Relaxed surfaces of Sn3Te (P4/mmm)

Miller indices refer to the conventional cell with roughly a = 4.4 Å, c = 6.2 Å. A slab's termination, or an adsorbate's site, needn't be the most stable one. Unless it was free, the lattice is the bulk crystal's, which may come from another functional.

A (001) slab (9 Sn and 3 Te atoms), relaxed in r2SCAN+rVV10 with the first 4 atoms held:
12
Lattice="4.3607 0 0 0 4.3607 0 0 0 29.7759" pbc="T T F"
Sn 0 0 13.338
Sn 2.18 2.18 13.338
Sn 0 0 16.438
Te 2.18 2.18 16.438
Sn 2.18 2.18 7.152
Sn 0 0 7.269
Te 2.18 2.18 10.116
Sn 0 0 10.298
Sn 0 0 19.455
Sn 2.18 2.18 19.747
Sn 0 0 22.425
Te 2.18 2.18 22.752

A (001) slab (18 Sn and 6 Te atoms), relaxed in r2SCAN+rVV10:
24
Lattice="4.3607 0 0 0 8.7214 0 0 0 32.8751" pbc="T T F"
Te 2.18 6.666 7.158
Sn 0 8.638 7.32
Sn 2.18 6.493 10.066
Sn 2.18 2.178 10.276
Sn 0 4.382 10.296
Sn 0 8.719 10.297
Te 2.18 2.18 13.214
Sn 0 4.361 13.279
Sn 0 8.692 13.318
Te 2.18 6.558 13.455
Sn 0 4.353 16.347
Sn 2.18 6.55 16.405
Sn 2.18 2.189 16.47
Sn 0 8.714 16.528
Te 2.18 2.197 19.42
Sn 0 0.001 19.596
Sn 0 4.331 19.557
Te 2.18 6.541 19.661
Sn 0 0.021 22.579
Sn 0 4.359 22.578
Sn 2.18 6.539 22.599
Sn 2.18 2.132 22.809
Sn 0 4.278 25.555
Te 2.18 2.305 25.717

A (110) slab (15 Sn and 5 Te atoms), relaxed in r2SCAN+rVV10:
20
Lattice="6.167 0 0 0 6.1984 0 0 0 26.6139" pbc="T T F"
Te 3.083 3.099 7.076
Sn 0 3.099 7.214
Sn 0 0 7.339
Sn 3.083 0 7.351
Sn 3.083 3.099 10.097
Te 0 3.099 10.162
Sn 0 0 10.277
Sn 3.083 0 10.277
Sn 0 0 13.307
Sn 3.083 0 13.307
Sn 0 3.099 13.307
Te 3.083 3.099 13.307
Sn 0 0 16.337
Sn 3.083 0 16.337
Te 0 3.099 16.452
Sn 3.083 3.099 16.517
Sn 0 0 19.275
Sn 3.083 0 19.263
Sn 0 3.099 19.4
Te 3.083 3.099 19.538

A (100) slab (24 Sn and 8 Te atoms), relaxed in r2SCAN+rVV10:
32
Lattice="6.1984 0 0 0 8.7214 0 0 0 31.7228" pbc="T T F"
Sn 3.099 0 7.219
Sn 0 0 7.753
Te 3.099 2.26 9.072
Te 3.099 6.462 9.072
Sn 0 2.267 9.582
Sn 0 6.454 9.582
Sn 3.099 0 11.153
Sn 0 0 11.461
Sn 0 4.361 11.628
Sn 3.099 4.361 11.609
Te 3.099 2.116 13.601
Te 3.099 6.605 13.601
Sn 0 2.062 13.782
Sn 0 6.66 13.782
Sn 3.099 4.361 15.721
Sn 0 4.361 15.788
Sn 0 0 15.935
Sn 3.099 0 16.001
Sn 0 2.299 17.941
Sn 0 6.422 17.941
Te 3.099 2.245 18.122
Te 3.099 6.477 18.122
Sn 0 0 20.095
Sn 3.099 0 20.113
Sn 0 4.361 20.262
Sn 3.099 4.361 20.57
Sn 0 2.093 22.141
Sn 0 6.628 22.141
Te 3.099 2.101 22.651
Te 3.099 6.62 22.651
Sn 0 4.361 23.969
Sn 3.099 4.361 24.504

A (210) slab (42 Sn and 14 Te atoms), relaxed in r2SCAN+rVV10:
56
Lattice="6.1984 0 0 0 19.5016 0 0 0 27.9311" pbc="T T F"
Te 3.099 18.412 7.055
Sn 0 18.636 7.41
Sn 3.099 1.685 8.045
Sn 0 11.859 8.13
Sn 3.099 11.434 8.253
Sn 0 1.937 8.354
Te 3.099 4.9 8.919
Te 3.099 14.285 8.999
Sn 0 4.804 9.226
Sn 0 14.524 9.366
Sn 3.099 7.755 9.788
Sn 3.099 17.497 9.903
Sn 0 7.816 10.127
Sn 0 17.388 10.06
Te 3.099 0.887 10.907
Sn 0 10.762 10.929
Sn 0 1.017 11.13
Te 3.099 10.724 11.106
Sn 3.099 4.004 11.818
Sn 0 3.941 12.036
Sn 3.099 13.661 11.966
Sn 0 13.617 12.165
Te 3.099 6.948 12.686
Sn 0 6.829 12.934
Sn 0 16.606 12.983
Te 3.099 16.591 13.055
Sn 0 0 13.966
Sn 3.099 0 13.966
Sn 0 9.751 13.966
Sn 3.099 9.751 13.966
Sn 0 2.895 14.948
Te 3.099 2.911 14.877
Sn 0 12.673 14.997
Te 3.099 12.554 15.246
Sn 0 5.885 15.766
Sn 0 15.561 15.895
Sn 3.099 5.841 15.965
Sn 3.099 15.498 16.113
Te 3.099 8.777 16.825
Sn 0 18.484 16.801
Sn 0 8.74 17.002
Te 3.099 18.615 17.024
Sn 0 11.686 17.804
Sn 0 2.114 17.871
Sn 3.099 2.005 18.028
Sn 3.099 11.746 18.143
Sn 0 4.977 18.565
Sn 0 14.697 18.705
Te 3.099 5.217 18.932
Te 3.099 14.601 19.012
Sn 0 17.565 19.577
Sn 3.099 8.068 19.678
Sn 0 7.643 19.801
Sn 3.099 17.817 19.886
Sn 0 0.866 20.521
Te 3.099 1.09 20.876
